Relaxed surfaces of IrMo3 (Pm-3n)

Miller indices refer to the conventional cell with roughly a = 4.9 Å. A slab's termination, or an adsorbate's site, needn't be the most stable one. Unless it was free, the lattice is the bulk crystal's, which may come from another functional.

A (100) slab (6 Ir and 18 Mo atoms), relaxed in PBEsol with the first 8 atoms held:
24
Lattice="4.9398 0 0 0 4.9398 0 0 0 28.1643" pbc="T T F"
Mo 0 2.47 12.23
Ir 0 0 13.465
Mo 2.47 1.235 13.465
Mo 2.47 3.705 13.465
Mo 0 2.47 14.7
Mo 1.235 0 15.935
Mo 3.705 0 15.935
Ir 2.47 2.47 15.935
Mo 0 2.47 7.445
Ir 0 0 8.441
Mo 2.47 1.222 8.591
Mo 2.47 3.718 8.591
Mo 0 2.47 9.748
Ir 2.47 2.47 10.948
Mo 1.229 0 11.002
Mo 3.71 0 11.002
Mo 0 2.47 17.235
Ir 0 0 18.416
Mo 2.47 1.221 18.359
Mo 2.47 3.719 18.359
Mo 0 2.47 19.827
Mo 1.215 0 20.704
Mo 3.725 0 20.704
Ir 2.47 2.47 20.752

A (100) slab (12 Ir and 36 Mo atoms), relaxed in PBEsol:
48
Lattice="6.9859 0 0 0 6.9859 0 0 0 29.3993" pbc="T T F"
Mo 1.746 1.746 7.477
Ir 0.04 0.04 8.557
Mo 4.413 0.831 8.645
Mo 6.066 2.662 8.645
Ir 3.453 3.453 8.557
Mo 0.831 4.413 8.645
Mo 2.662 6.066 8.645
Mo 5.239 5.239 9.55
Mo 1.746 1.746 9.769
Mo 6.147 0.916 11.029
Mo 4.332 2.577 11.029
Ir 6.941 3.537 10.975
Mo 2.577 4.332 11.029
Mo 0.916 6.147 11.029
Ir 3.537 6.941 10.975
Mo 5.239 5.239 12.142
Mo 1.746 1.746 12.281
Ir 3.524 3.524 13.443
Ir 6.954 6.954 13.443
Mo 4.357 0.873 13.475
Mo 6.122 2.62 13.475
Mo 0.873 4.357 13.475
Mo 2.62 6.122 13.475
Mo 1.746 1.746 14.716
Mo 5.239 5.239 14.683
Mo 6.112 0.864 15.925
Mo 4.366 2.629 15.925
Mo 2.629 4.366 15.925
Mo 0.864 6.112 15.925
Ir 3.462 0.031 15.956
Ir 0.031 3.462 15.956
Mo 5.239 5.239 17.118
Mo 1.746 1.746 17.257
Ir 0.045 0.045 18.425
Mo 4.409 0.839 18.37
Mo 6.07 2.654 18.37
Ir 3.448 3.448 18.425
Mo 0.839 4.409 18.37
Mo 2.654 6.07 18.37
Mo 5.239 5.239 19.63
Mo 1.746 1.746 19.849
Mo 6.155 0.92 20.754
Mo 4.324 2.573 20.754
Ir 6.946 3.533 20.842
Mo 2.573 4.324 20.754
Mo 0.92 6.155 20.754
Ir 3.533 6.946 20.842
Mo 5.239 5.239 21.922

A (210) slab (20 Ir and 60 Mo atoms), relaxed in PBEsol:
80
Lattice="4.9398 0 0 0 22.0912 0 0 0 25.6256" pbc="T T F"
Ir 0 21.965 7.665
Mo 0 4.503 8.041
Mo 0 15.502 8.094
Mo 2.47 0.608 8.253
Ir 2.47 3.295 8.394
Ir 2.47 14.3 8.415
Mo 2.47 5.984 8.5
Mo 2.47 11.566 8.48
Mo 2.47 16.958 8.495
Mo 1.266 19.818 8.576
Mo 3.674 19.818 8.576
Mo 1.245 8.837 8.651
Mo 3.695 8.837 8.651
Mo 0 2.292 8.88
Mo 0 13.286 8.979
Ir 0 6.691 9.326
Ir 0 17.705 9.328
Mo 0 11.067 9.954
Mo 0 0.092 10.155
Mo 2.47 1.658 10.505
Ir 2.47 21.064 10.519
Mo 1.236 4.438 10.613
Mo 3.704 4.438 10.613
Mo 2.47 7.195 10.613
Mo 2.47 12.704 10.579
Mo 1.231 15.44 10.649
Mo 3.709 15.44 10.649
Mo 2.47 18.188 10.601
Ir 2.47 9.996 10.682
Mo 0 19.901 11.136
Mo 0 8.902 11.235
Ir 0 2.254 11.672
Ir 0 13.207 11.727
Mo 0 6.584 12.143
Mo 0 17.661 12.193
Mo 2.47 2.802 12.758
Ir 2.47 5.523 12.813
Mo 1.235 11.062 12.821
Mo 3.705 11.062 12.821
Mo 2.47 13.804 12.842
Ir 2.47 16.568 12.813
Mo 2.47 19.333 12.784
Mo 1.235 22.074 12.805
Mo 3.705 22.074 12.805
Mo 2.47 8.244 12.867
Mo 0 15.476 13.433
Mo 0 4.461 13.483
Ir 0 19.93 13.899
Ir 0 8.792 13.954
Mo 0 2.144 14.39
Mo 0 13.236 14.489
Ir 2.47 1.05 14.944
Mo 2.47 3.85 15.012
Mo 1.236 6.608 15.013
Mo 3.704 6.608 15.013
Mo 2.47 14.949 15.024
Mo 1.231 17.697 14.977
Mo 3.709 17.697 14.977
Mo 2.47 20.433 15.047
Mo 2.47 9.388 15.12
Ir 2.47 12.072 15.107
Mo 0 10.953 15.471
Mo 0 22.07 15.672
Ir 0 4.355 16.299
Ir 0 15.432 16.298
Mo 0 19.851 16.646
Mo 0 8.754 16.746
Mo 1.245 2.208 16.975
Mo 3.695 2.208 16.975
Mo 1.266 13.319 17.05
Mo 3.674 13.319 17.05
Mo 2.47 5.062 17.125
Mo 2.47 16.179 17.131
Mo 2.47 21.571 17.145
Ir 2.47 7.751 17.232
Ir 2.47 18.837 17.21
Mo 2.47 10.438 17.373
Mo 0 17.634 17.532
Mo 0 6.543 17.585
Ir 0 11.172 17.961

A (111) slab (16 Ir and 48 Mo atoms), relaxed in PBEsol:
64
Lattice="6.9859 0 0 0 12.0999 0 0 0 25.9879" pbc="T T F"
Ir 6.981 12.093 7.578
Mo 4.223 0.279 8.227
Mo 1.684 2.219 8.207
Mo 0.649 6.54 8.232
Mo 1.047 9.534 8.177
Mo 4.603 3.421 8.287
Mo 5.234 8.32 8.263
Ir 0.078 4.101 8.759
Ir 3.421 10.005 8.812
Mo 1.785 0.044 9.336
Mo 6.037 1.538 9.34
Mo 2.736 4.56 9.321
Mo 2.58 7.42 9.338
Mo 5.21 6.145 9.356
Mo 6.123 10.517 9.359
Ir 3.454 1.997 10.14
Ir 0.049 8.106 10.193
Mo 5.253 4.06 10.821
Mo 0.856 2.47 10.884
Mo 0.916 5.515 10.865
Mo 4.334 8.536 10.862
Mo 1.691 10.135 10.934
Mo 4.396 11.613 10.881
Ir 6.96 0.006 11.488
Ir 3.514 6.024 11.576
Mo 6.104 6.575 12.247
Mo 1.794 8.032 12.245
Mo 2.629 0.51 12.301
Mo 5.214 2.038 12.297
Mo 2.64 3.526 12.255
Mo 6.085 9.575 12.313
Ir 0.013 4.049 12.987
Ir 3.48 10.068 13
Mo 0.864 1.507 13.687
Mo 4.394 4.542 13.675
Mo 1.699 6.085 13.743
Mo 4.375 7.541 13.741
Mo 0.853 10.591 13.733
Mo 5.265 12.079 13.691
Ir 6.965 8.093 14.411
Ir 3.519 2.01 14.5
Mo 6.082 2.504 15.106
Mo 1.802 3.981 15.054
Mo 6.145 5.581 15.126
Mo 2.577 8.602 15.122
Mo 2.637 11.646 15.103
Mo 5.226 10.057 15.167
Ir 0.039 0.02 15.848
Ir 3.443 6.01 15.795
Mo 4.442 0.479 16.648
Mo 4.356 3.6 16.629
Mo 5.268 7.972 16.632
Mo 1.708 1.972 16.652
Mo 0.913 6.696 16.65
Mo 0.757 9.557 16.667
Ir 0.072 4.112 17.176
Ir 3.415 10.015 17.229
Mo 5.245 5.797 17.725
Mo 5.876 10.696 17.701
Mo 6.256 1.738 17.76
Mo 2.446 4.583 17.811
Mo 2.844 7.576 17.756
Mo 1.809 11.898 17.781
Ir 3.498 2.024 18.41

A (211) slab (12 Ir and 36 Mo atoms), relaxed in PBEsol:
48
Lattice="6.9859 0 0 0 8.5559 0 0 0 25.6715" pbc="T T F"
Mo 1.093 2.164 7.638
Mo 5.892 6.442 7.638
Ir 3.567 1.316 7.898
Mo 5.156 3.344 7.893
Ir 3.419 5.594 7.898
Mo 1.83 7.621 7.893
Mo 6.231 0.76 8.287
Mo 0.755 5.038 8.287
Mo 2.567 3.602 9.277
Mo 4.419 7.88 9.277
Mo 1.708 0.729 9.741
Mo 5.278 5.007 9.741
Ir 6.924 2.891 9.869
Ir 0.062 7.168 9.869
Mo 4.346 2.164 10.33
Mo 2.64 6.442 10.33
Mo 6.12 0.719 11.312
Mo 0.866 4.997 11.312
Ir 3.496 4.239 11.755
Ir 3.489 8.517 11.755
Mo 1.742 2.062 11.882
Mo 5.244 6.34 11.882
Mo 6.115 3.582 12.381
Mo 0.87 7.86 12.381
Mo 4.363 2.122 13.29
Mo 2.623 6.4 13.29
Mo 1.751 3.642 13.79
Mo 5.235 7.92 13.79
Ir 6.982 1.465 13.917
Ir 0.004 5.743 13.917
Mo 2.627 0.707 14.359
Mo 4.359 4.985 14.359
Mo 6.133 3.54 15.341
Mo 0.853 7.818 15.341
Ir 3.555 2.813 15.802
Ir 3.431 7.091 15.802
Mo 5.201 0.697 15.93
Mo 1.785 4.975 15.93
Mo 0.926 2.102 16.394
Mo 6.06 6.38 16.394
Mo 2.738 0.666 17.384
Mo 4.248 4.943 17.384
Ir 0.074 0.11 17.773
Mo 5.323 2.36 17.779
Ir 6.912 4.388 17.773
Mo 1.663 6.638 17.779
Mo 2.4 3.54 18.033
Mo 4.586 7.818 18.033

A (110) slab (12 Ir and 36 Mo atoms), relaxed in PBEsol:
48
Lattice="4.9398 0 0 0 13.9717 0 0 0 25.0588" pbc="T T F"
Mo 1.235 12.222 7.555
Mo 3.704 12.222 7.555
Mo 0 0.896 8.238
Mo 2.47 9.6 8.219
Mo 2.47 2.49 8.437
Mo 0 7.98 8.393
Ir 2.47 0.007 8.896
Ir 0 10.459 8.893
Ir 0 3.44 9.104
Ir 2.47 7.071 9.093
Mo 2.47 4.476 9.815
Mo 0 6.084 9.876
Mo 2.47 11.275 9.941
Mo 0 13.156 9.93
Mo 1.238 1.764 10.834
Mo 3.702 1.764 10.834
Mo 1.229 8.721 10.828
Mo 3.71 8.721 10.828
Mo 0 4.359 11.633
Mo 0 11.294 11.604
Mo 2.47 13.161 11.599
Mo 2.47 6.068 11.674
Ir 0 0 12.529
Ir 2.47 3.479 12.501
Ir 0 6.986 12.529
Ir 2.47 10.492 12.558
Mo 2.47 7.904 13.385
Mo 0 9.613 13.426
Mo 2.47 0.81 13.46
Mo 0 2.677 13.454
Mo 1.229 5.25 14.231
Mo 3.71 5.25 14.231
Mo 1.238 12.208 14.225
Mo 3.702 12.208 14.225
Mo 0 0.815 15.129
Mo 2.47 2.696 15.118
Mo 0 7.888 15.183
Mo 2.47 9.496 15.244
Ir 2.47 6.901 15.966
Ir 0 10.532 15.955
Ir 0 3.513 16.165
Ir 2.47 13.965 16.163
Mo 2.47 11.482 16.621
Mo 0 5.992 16.666
Mo 2.47 4.372 16.84
Mo 0 13.076 16.821
Mo 1.235 1.75 17.503
Mo 3.704 1.75 17.503

A (310) slab (28 Ir and 84 Mo atoms), relaxed in PBEsol:
112
Lattice="4.9398 0 0 0 31.2417 0 0 0 25.5146" pbc="T T F"
Mo 1.239 28.821 7.672
Mo 3.701 28.821 7.672
Mo 2.47 0.278 7.821
Mo 2.47 16.206 7.761
Mo 0 4.225 7.931
Mo 0 20.013 7.888
Ir 2.47 2.984 8.109
Ir 2.47 18.855 8.054
Ir 0 10.681 8.302
Ir 0 26.484 8.415
Mo 0 1.921 8.542
Mo 2.47 5.619 8.522
Mo 0 17.693 8.48
Mo 2.47 21.448 8.533
Mo 1.267 8.442 8.94
Mo 3.672 8.442 8.94
Mo 2.47 11.405 8.996
Mo 1.256 24.263 9.101
Mo 3.684 24.263 9.101
Mo 0 15.339 9.236
Mo 0 30.855 9.236
Mo 2.47 26.981 9.254
Ir 0 6.248 9.434
Ir 2.47 14.088 9.4
Ir 0 21.997 9.486
Mo 0 12.96 9.823
Ir 2.47 29.698 9.814
Mo 2.47 16.873 9.962
Mo 2.47 1.126 10.066
Mo 0 28.592 10.268
Mo 1.235 19.556 10.43
Mo 3.705 19.556 10.43
Mo 1.233 3.84 10.468
Mo 3.706 3.84 10.468
Mo 2.47 6.577 10.761
Mo 0 10.572 10.77
Mo 2.47 22.262 10.825
Ir 2.47 9.446 11.015
Mo 0 26.218 11.017
Ir 0 17.22 11.153
Ir 0 1.506 11.268
Mo 2.47 12.131 11.349
Ir 2.47 25.063 11.313
Mo 0 8.202 11.502
Mo 0 23.852 11.678
Mo 2.47 27.745 11.738
Mo 1.241 14.851 11.815
Mo 3.699 14.851 11.815
Mo 1.235 30.479 12.102
Mo 3.705 30.479 12.102
Mo 0 5.843 12.269
Mo 0 21.459 12.277
Mo 2.47 1.939 12.448
Mo 2.47 17.618 12.361
Ir 0 12.503 12.544
Ir 2.47 4.686 12.757
Ir 2.47 20.307 12.757
Ir 0 28.111 12.971
Mo 2.47 7.433 13.067
Mo 0 3.529 13.246
Mo 0 19.155 13.238
Mo 2.47 22.997 13.154
Mo 1.235 10.135 13.412
Mo 3.705 10.135 13.412
Mo 1.241 25.763 13.7
Mo 3.699 25.763 13.7
Mo 2.47 12.869 13.776
Mo 0 16.762 13.837
Mo 0 1.171 14.013
Ir 0 7.867 14.246
Ir 2.47 15.551 14.202
Mo 2.47 28.483 14.165
Ir 0 23.394 14.361
Mo 0 14.397 14.497
Ir 2.47 31.168 14.499
Mo 2.47 18.352 14.69
Mo 0 30.042 14.745
Mo 2.47 2.796 14.754
Mo 1.233 5.532 15.046
Mo 3.706 5.532 15.046
Mo 1.235 21.058 15.084
Mo 3.705 21.058 15.084
Mo 0 12.023 15.247
Mo 2.47 8.246 15.448
Mo 2.47 23.741 15.553
Ir 2.47 10.916 15.7
Mo 0 27.654 15.691
Ir 0 18.617 16.028
Ir 0 3.125 16.081
Ir 2.47 26.527 16.115
Mo 0 9.76 16.279
Mo 2.47 13.633 16.261
Mo 0 25.276 16.279
Mo 1.256 16.352 16.413
Mo 3.684 16.352 16.413
Mo 2.47 29.21 16.518
Mo 1.267 0.93 16.575
Mo 3.672 0.93 16.575
Mo 2.47 3.753 16.993
Mo 0 7.451 16.973
Mo 2.47 19.166 16.981
Mo 0 22.921 17.035
Ir 0 14.13 17.099
Ir 0 29.934 17.212
Ir 2.47 6.389 17.406
Ir 2.47 21.759 17.46
Mo 0 5.147 17.583
Mo 0 20.601 17.626
Mo 2.47 9.095 17.693
Mo 1.239 11.793 17.842
Mo 3.701 11.793 17.842
Mo 2.47 24.408 17.754

A (321) slab (16 Ir and 48 Mo atoms), relaxed in PBEsol:
64
Lattice="8.5559 0 0 2.852 10.6711 0 0 0 24.4815" pbc="T T F"
Mo 3.487 1.732 7.47
Mo 7.903 9.514 7.706
Mo 0.792 0.328 7.837
Ir 1.241 2.972 7.776
Ir 5.667 3.139 7.851
Mo 2.189 5.436 7.863
Mo 7.702 4.741 7.99
Mo 6.45 7.51 8.119
Mo 3.442 8.045 8.6
Mo 5.038 5.605 8.679
Mo 9.337 7.165 8.803
Ir 5.63 9.921 8.78
Ir 10.085 9.905 8.85
Mo 7.796 1.828 8.952
Mo 4.964 0.937 9.189
Mo 3.567 3.669 9.286
Mo 9.254 4.437 9.921
Mo 2.169 1.734 10.039
Ir 7.15 6.099 10.239
Ir 2.867 6.125 10.332
Mo 7.915 8.746 10.253
Mo 6.51 3.415 10.373
Mo 4.986 7.874 10.535
Mo 3.596 10.483 10.646
Mo 6.393 0.515 11.242
Mo 10.67 8.58 11.196
Ir 4.309 2.315 11.544
Ir 8.555 2.273 11.531
Mo 6.368 10.292 11.499
Mo 4.996 4.98 11.551
Mo 2.129 3.977 11.94
Mo 9.251 6.668 11.866
Mo 6.427 7.456 12.542
Mo 7.86 4.765 12.615
Mo 3.56 6.453 12.93
Ir 4.247 9.118 12.937
Mo 2.187 1.141 12.983
Ir 8.557 9.16 12.951
Mo 7.867 0.247 13.24
Mo 6.442 2.853 13.285
Mo 4.96 0.951 13.835
Mo 3.57 3.559 13.947
Ir 5.689 5.308 14.15
Mo 10.602 8.018 14.109
Mo 9.197 2.688 14.229
Ir 9.961 5.335 14.243
Mo 6.387 9.699 14.443
Mo 7.858 6.996 14.561
Mo 4.989 7.764 15.195
Mo 3.592 10.496 15.293
Mo 9.316 9.605 15.529
Ir 7.027 1.528 15.632
Ir 2.926 1.512 15.702
Mo 7.775 4.268 15.679
Mo 3.518 5.828 15.802
Mo 5.114 3.388 15.882
Mo 2.106 3.923 16.363
Mo 9.41 6.693 16.492
Mo 4.912 0.434 16.644
Mo 6.367 5.997 16.619
Ir 2.889 8.295 16.63
Ir 7.315 8.461 16.705
Mo 0.653 1.919 16.776
Mo 5.069 9.701 17.011

A (221) slab (28 Ir and 84 Mo atoms), relaxed in PBEsol:
112
Lattice="11.0456 0 0 -4.4182 13.2547 0 0 0 26.1061" pbc="T T F"
Ir 0.081 0.118 7.53
Mo -1.711 12.999 7.544
Mo 4.093 13.073 7.505
Mo 5.341 3.529 8.106
Mo 3.187 10.29 8.053
Mo 10.044 2.557 8.212
Ir -0.927 10.731 8.23
Mo 1.274 12.519 8.214
Mo 3.124 5.851 8.326
Ir 1.094 4.144 8.354
Mo -3.107 9.33 8.375
Mo 5.424 11.006 8.55
Mo 7.686 4.33 8.657
Mo 7.26 1.434 8.779
Ir 4.362 1.368 8.883
Mo 1.742 1.53 8.907
Mo 5.156 8.041 8.999
Mo -0.3 8.055 9.025
Ir 2.27 8.096 8.993
Mo -3.36 11.75 9.322
Mo -1.21 5.133 9.436
Ir 5.551 5.564 9.58
Mo 7.742 7.199 9.64
Mo 3.325 3.869 9.693
Mo 1.105 10.537 9.701
Mo 9.875 0.604 9.769
Ir 3.34 12.181 9.875
Mo 1.028 5.877 10.235
Mo -1.169 12.51 10.269
Mo -1.665 9.502 10.535
Mo 0.525 2.857 10.636
Mo 6.093 2.865 10.55
Ir 8.794 2.894 10.564
Mo 3.895 9.563 10.558
Ir 6.6 9.575 10.621
Mo 5.531 0.01 10.957
Mo 3.32 6.596 10.987
Ir 1.082 0.356 11.317
Mo 3.335 2.049 11.422
Mo 7.697 5.393 11.4
Ir -1.137 7.039 11.366
Mo 1.116 8.685 11.42
Mo 5.575 11.977 11.449
Mo 5.528 7.363 11.779
Mo 7.715 0.743 11.881
Mo -0.598 4.416 12.235
Ir 2.206 4.428 12.194
Mo 5.001 4.454 12.16
Ir 0.057 11.022 12.187
Mo -2.698 11.037 12.263
Mo 2.785 11.042 12.285
Mo 7.713 8.121 12.64
Mo 9.928 1.494 12.701
Mo 3.324 0.157 13.043
Mo 1.097 6.817 13.033
Ir 5.523 1.841 13.053
Mo 7.722 3.525 13.063
Ir 3.314 8.468 13.053
Mo 5.531 10.12 13.073
Mo 1.117 2.188 13.405
Mo -1.086 8.816 13.466
Mo -1.721 5.9 13.843
Mo 3.843 5.894 13.821
Ir 6.57 5.915 13.919
Mo -3.82 12.52 13.871
Mo 1.626 12.483 13.946
Ir 4.422 12.509 13.913
Mo 3.331 2.939 14.225
Mo 1.099 9.574 14.327
Mo 7.71 1.632 14.684
Mo 1.052 4.959 14.658
Mo 5.511 8.251 14.686
Ir -3.282 9.897 14.741
Mo -1.069 11.544 14.706
Ir -1.082 3.326 14.789
Mo 5.514 3.672 15.149
Mo 3.308 10.341 15.119
Ir 2.251 0.788 15.542
Mo 10.521 0.825 15.47
Ir 0.027 7.361 15.485
Mo 2.732 7.374 15.548
Mo 4.953 0.817 15.556
Mo 8.293 7.435 15.571
Mo 7.797 4.426 15.837
Mo 5.599 11.059 15.871
Ir 3.287 4.755 16.231
Mo 1.171 3.078 16.337
Mo 5.522 6.399 16.405
Mo 3.302 13.068 16.413
Mo -1.115 9.738 16.466
Ir 1.077 11.373 16.526
Mo -3.208 11.804 16.67
Mo -1.058 5.187 16.784
Ir 4.357 8.84 17.113
Mo 1.472 8.896 17.107
Mo 6.927 8.882 17.081
Mo 9.303 2.151 17.199
Ir 6.684 2.314 17.223
Mo 3.786 2.248 17.327
Mo -1.059 12.606 17.449
Mo 1.204 5.93 17.556
Mo -1.311 7.607 17.731
Mo 3.504 11.086 17.78
Ir 5.533 12.793 17.752
Mo 1.002 1.125 17.894
Mo 5.354 4.418 17.892
Ir 7.555 6.205 17.876
Mo 5.704 0.153 18
Mo 3.44 6.646 18.054
Ir -0.081 3.564 18.576
Mo 2.534 3.864 18.601
Mo 8.338 3.938 18.563
